Relaxed structures from a DFT study of NbI4 adsorbed on Si-terminated NbSi2(10-12)

They can include metastable forms and reference structures, such as a clean host or a free molecule. Learned potentials proposed many of the starting structures, and made any amorphous part.

A slab (I4Nb28Si60), relaxed in rev-vdW-DF2 with the first 45 atoms held:
92
Lattice="14.3393 0 0 -4.658 10.7008 0 0 0 25" pbc="T T F"
Si 10.837 1.617 6
Si 6.56 2.243 6.037
Si -0.275 5.184 6
Si 9.787 5.81 6.037
Si 2.952 8.751 6
Si -1.325 9.377 6.037
Si 13.782 0.504 6.487
Si 2.67 4.071 6.487
Si 5.897 7.638 6.487
Nb 8.364 0.541 6.881
Si 4.105 1.081 6.863
Nb 11.592 4.108 6.881
Si 7.332 4.648 6.863
Nb 0.479 7.674 6.881
Si 10.559 8.215 6.863
Nb 0.284 2.986 7.313
Nb 3.511 6.553 7.313
Nb 6.738 10.12 7.313
Nb 1.702 0.082 7.744
Nb 4.929 3.648 7.744
Nb 8.156 7.215 7.744
Si 9.119 3.031 7.763
Si -1.993 6.598 7.763
Si 1.234 10.165 7.763
Si 12.238 1.901 8.138
Si 1.126 5.468 8.138
Si 4.353 9.035 8.138
Si 6.803 2.023 8.588
Si 2.526 2.649 8.626
Si 10.03 5.59 8.588
Si 5.753 6.216 8.626
Si -1.082 9.157 8.588
Si 8.981 9.783 8.626
Si 9.748 0.911 9.076
Si -1.364 4.478 9.076
Si 1.863 8.045 9.076
Nb 4.331 0.947 9.47
Si 0.071 1.487 9.451
Nb 7.558 4.514 9.47
Si 3.298 5.054 9.451
Nb 10.785 8.081 9.47
Si 6.525 8.621 9.451
Nb 10.589 3.393 9.901
Nb -0.523 6.96 9.901
Nb 2.704 10.526 9.901
Nb 11.997 0.49 10.319
Si 5.088 3.452 10.323
Si 8.304 6.987 10.305
Si -2.808 10.554 10.315
Nb 0.907 4.096 10.438
Nb 4.12 7.609 10.354
Si 8.226 2.316 10.727
Si 11.397 5.871 10.695
Si 0.312 9.434 10.743
Si 2.823 2.423 11.123
Si 12.853 3.074 11.199
Si 1.752 6.689 11.195
Si 9.215 9.573 11.208
Si 4.963 10.212 11.169
Si 5.967 5.996 11.256
Si 5.746 1.33 11.668
Si 8.926 4.905 11.695
Si -2.161 8.467 11.731
Nb 3.544 4.904 12.008
Nb 6.841 8.542 12.012
Nb 0.296 1.352 12.057
Si -0.855 5.462 12.078
Si 2.474 8.971 12.057
Si 10.461 1.924 12.201
Nb 3.316 0.241 12.425
Nb 6.59 3.77 12.402
Nb 9.799 7.344 12.384
Nb 7.987 0.866 12.892
Nb 11.157 4.449 12.877
Si 4.564 7.942 12.928
Si 12.278 0.277 12.951
Nb 0.092 7.987 12.969
Si 1.728 3.18 13.212
Si 1.202 5.453 13.206
Si 7.435 6.21 13.219
Si -3.725 9.741 13.216
Si 4.194 2.652 13.26
Si 12.796 2.64 13.595
Si 8.904 3.329 13.594
Si -2.277 6.846 13.584
Si 0.869 10.443 13.569
Si 5.345 10.121 13.73
Nb 2.854 9.152 14.56
I 3.94 6.19 14.761
I 7.044 1.078 15.719
I 0.609 7.872 15.853
I 5.334 9.389 16.32

A slab (I4Nb28Si60), relaxed in rev-vdW-DF2 with the first 45 atoms held:
92
Lattice="14.3393 0 0 -4.658 10.7008 0 0 0 25" pbc="T T F"
Si 10.837 1.617 6
Si 6.56 2.243 6.037
Si -0.275 5.184 6
Si 9.787 5.81 6.037
Si 2.952 8.751 6
Si -1.325 9.377 6.037
Si 13.782 0.504 6.487
Si 2.67 4.071 6.487
Si 5.897 7.638 6.487
Nb 8.364 0.541 6.881
Si 4.105 1.081 6.863
Nb 11.592 4.108 6.881
Si 7.332 4.648 6.863
Nb 0.479 7.674 6.881
Si 10.559 8.215 6.863
Nb 0.284 2.986 7.313
Nb 3.511 6.553 7.313
Nb 6.738 10.12 7.313
Nb 1.702 0.082 7.744
Nb 4.929 3.648 7.744
Nb 8.156 7.215 7.744
Si 9.119 3.031 7.763
Si -1.993 6.598 7.763
Si 1.234 10.165 7.763
Si 12.238 1.901 8.138
Si 1.126 5.468 8.138
Si 4.353 9.035 8.138
Si 6.803 2.023 8.588
Si 2.526 2.649 8.626
Si 10.03 5.59 8.588
Si 5.753 6.216 8.626
Si -1.082 9.157 8.588
Si 8.981 9.783 8.626
Si 9.748 0.911 9.076
Si -1.364 4.478 9.076
Si 1.863 8.045 9.076
Nb 4.331 0.947 9.47
Si 0.071 1.487 9.451
Nb 7.558 4.514 9.47
Si 3.298 5.054 9.451
Nb 10.785 8.081 9.47
Si 6.525 8.621 9.451
Nb 10.589 3.393 9.901
Nb -0.523 6.96 9.901
Nb 2.704 10.526 9.901
Nb 11.998 0.506 10.296
Nb 0.896 4.058 10.336
Si 8.319 6.999 10.318
Nb 4.125 7.62 10.291
Si -2.801 10.569 10.3
Si 5.092 3.474 10.355
Si 8.235 2.284 10.715
Si 11.448 5.872 10.696
Si 0.342 9.404 10.7
Si 2.807 2.432 11.093
Si 4.94 10.152 11.102
Si 12.844 3.041 11.152
Si 5.951 6.017 11.226
Si 1.747 6.614 11.186
Si 9.163 9.56 11.195
Si 8.986 4.873 11.643
Si 5.678 1.431 11.7
Si -2.196 8.449 11.68
Nb 6.769 8.53 12.039
Nb 0.348 1.377 12.075
Nb 3.527 4.938 12.103
Si -0.681 5.482 12.133
Si 10.467 1.919 12.239
Si 2.705 8.938 12.18
Nb 3.329 0.142 12.41
Nb 6.644 3.811 12.408
Nb 9.822 7.346 12.399
Si 12.367 0.326 12.921
Nb 11.193 4.442 12.856
Si 4.445 7.448 12.934
Nb 0.047 7.994 12.883
Nb 7.978 0.976 12.96
Si 1.031 3.901 13.02
Si 7.551 6.259 13.098
Si -3.795 9.761 13.192
Si 1.17 10.244 13.334
Si 2.812 2.433 13.454
Si -2.207 6.769 13.544
Si 5.344 10.193 13.48
Si 12.965 2.789 13.594
Si 8.938 3.401 13.622
Si 1.718 6.223 13.624
Nb 4.964 1.596 14.497
I 5.087 4.523 14.615
I -1.028 9.645 15.11
I 7.511 1.339 15.855
I 3.608 2.07 16.933

A slab (I4Nb28Si60), relaxed in rev-vdW-DF2 with the first 45 atoms held:
92
Lattice="14.3393 0 0 -4.658 10.7008 0 0 0 25" pbc="T T F"
Si 10.837 1.617 6
Si 6.56 2.243 6.037
Si -0.275 5.184 6
Si 9.787 5.81 6.037
Si 2.952 8.751 6
Si -1.325 9.377 6.037
Si 13.782 0.504 6.487
Si 2.67 4.071 6.487
Si 5.897 7.638 6.487
Nb 8.364 0.541 6.881
Si 4.105 1.081 6.863
Nb 11.592 4.108 6.881
Si 7.332 4.648 6.863
Nb 0.479 7.674 6.881
Si 10.559 8.215 6.863
Nb 0.284 2.986 7.313
Nb 3.511 6.553 7.313
Nb 6.738 10.12 7.313
Nb 1.702 0.082 7.744
Nb 4.929 3.648 7.744
Nb 8.156 7.215 7.744
Si 9.119 3.031 7.763
Si -1.993 6.598 7.763
Si 1.234 10.165 7.763
Si 12.238 1.901 8.138
Si 1.126 5.468 8.138
Si 4.353 9.035 8.138
Si 6.803 2.023 8.588
Si 2.526 2.649 8.626
Si 10.03 5.59 8.588
Si 5.753 6.216 8.626
Si -1.082 9.157 8.588
Si 8.981 9.783 8.626
Si 9.748 0.911 9.076
Si -1.364 4.478 9.076
Si 1.863 8.045 9.076
Nb 4.331 0.947 9.47
Si 0.071 1.487 9.451
Nb 7.558 4.514 9.47
Si 3.298 5.054 9.451
Nb 10.785 8.081 9.47
Si 6.525 8.621 9.451
Nb 10.589 3.393 9.901
Nb -0.523 6.96 9.901
Nb 2.704 10.526 9.901
Nb 12.008 0.488 10.305
Si 5.074 3.423 10.31
Nb 0.887 4.06 10.317
Si 8.328 7.002 10.304
Nb 4.123 7.648 10.331
Si -2.8 10.559 10.31
Si 8.213 2.299 10.743
Si 11.454 5.879 10.736
Si 0.337 9.437 10.716
Si 2.733 2.443 11.243
Si 12.843 3.055 11.161
Si 5.943 6.006 11.231
Si 1.728 6.629 11.175
Si 9.193 9.568 11.23
Si 4.958 10.198 11.154
Si 5.717 1.342 11.713
Si 8.974 4.923 11.684
Si -2.183 8.471 11.702
Nb 0.318 1.377 12.036
Si 10.423 1.83 12.036
Nb 6.794 8.526 12.022
Nb 3.542 4.949 12.053
Si -0.652 5.46 12.22
Si 2.597 9.004 12.238
Nb 3.348 0.216 12.395
Nb 6.569 3.796 12.392
Nb 9.807 7.351 12.394
Si 1.159 3.829 12.944
Nb 11.216 4.405 12.901
Nb 0.066 8.002 12.869
Si 12.252 0.367 12.971
Nb 8.002 0.855 12.954
Si 4.428 7.41 12.957
Si 4.174 2.64 13.218
Si 7.377 6.224 13.188
Si -3.729 9.773 13.21
Si 8.777 3.306 13.549
Si 0.982 10.372 13.513
Si 1.75 6.236 13.587
Si -2.191 6.871 13.583
Si 5.21 9.816 13.632
Si 13.088 2.736 13.682
Nb 10.564 1.8 14.575
I 10.3 4.518 15.724
I 7.882 1.185 15.847
I 6.196 9.736 16.066
I 13.217 2.11 16.233

A slab (I4Nb28Si60), relaxed in rev-vdW-DF2 with the first 45 atoms held:
92
Lattice="14.3393 0 0 -4.658 10.7008 0 0 0 25" pbc="T T F"
Si 10.837 1.617 6
Si 6.56 2.243 6.037
Si -0.275 5.184 6
Si 9.787 5.81 6.037
Si 2.952 8.751 6
Si -1.325 9.377 6.037
Si 13.782 0.504 6.487
Si 2.67 4.071 6.487
Si 5.897 7.638 6.487
Nb 8.364 0.541 6.881
Si 4.105 1.081 6.863
Nb 11.592 4.108 6.881
Si 7.332 4.648 6.863
Nb 0.479 7.674 6.881
Si 10.559 8.215 6.863
Nb 0.284 2.986 7.313
Nb 3.511 6.553 7.313
Nb 6.738 10.12 7.313
Nb 1.702 0.082 7.744
Nb 4.929 3.648 7.744
Nb 8.156 7.215 7.744
Si 9.119 3.031 7.763
Si -1.993 6.598 7.763
Si 1.234 10.165 7.763
Si 12.238 1.901 8.138
Si 1.126 5.468 8.138
Si 4.353 9.035 8.138
Si 6.803 2.023 8.588
Si 2.526 2.649 8.626
Si 10.03 5.59 8.588
Si 5.753 6.216 8.626
Si -1.082 9.157 8.588
Si 8.981 9.783 8.626
Si 9.748 0.911 9.076
Si -1.364 4.478 9.076
Si 1.863 8.045 9.076
Nb 4.331 0.947 9.47
Si 0.071 1.487 9.451
Nb 7.558 4.514 9.47
Si 3.298 5.054 9.451
Nb 10.785 8.081 9.47
Si 6.525 8.621 9.451
Nb 10.589 3.393 9.901
Nb -0.523 6.96 9.901
Nb 2.704 10.526 9.901
Nb 12 0.493 10.317
Si 5.102 3.436 10.304
Nb 0.895 4.081 10.33
Si 8.312 6.992 10.31
Nb 4.123 7.622 10.305
Si -2.812 10.556 10.31
Si 8.226 2.313 10.736
Si 11.449 5.87 10.716
Si 0.328 9.432 10.742
Si 2.714 2.439 11.232
Si 12.839 3.062 11.175
Si 5.967 6 11.23
Si 1.731 6.629 11.153
Si 9.187 9.577 11.243
Si 4.958 10.189 11.161
Si 5.746 1.357 11.685
Si 8.929 4.903 11.702
Si -2.168 8.476 11.713
Nb 3.567 4.96 12.023
Nb 6.771 8.51 12.036
Si 2.539 8.963 12.036
Nb 0.315 1.382 12.053
Si 10.46 1.892 12.221
Si -0.63 5.437 12.24
Nb 3.342 0.229 12.392
Nb 6.58 3.784 12.395
Nb 9.802 7.35 12.395
Si 12.271 0.266 12.944
Nb 7.988 0.838 12.9
Nb 11.177 4.436 12.87
Si 1.201 3.844 12.957
Si 4.366 7.5 12.972
Nb 0.117 7.987 12.954
Si 4.15 2.658 13.189
Si 7.385 6.206 13.21
Si -3.709 9.773 13.217
Si -2.246 6.805 13.512
Si 0.892 10.438 13.548
Si 12.871 2.679 13.587
Si 8.921 3.303 13.583
Si 1.99 6.256 13.633
Si 5.203 9.87 13.682
Nb 2.681 8.933 14.577
I 7.071 0.951 15.722
I -0.004 8.319 15.847
I 2.971 6.176 16.07
I 5.332 9.248 16.233
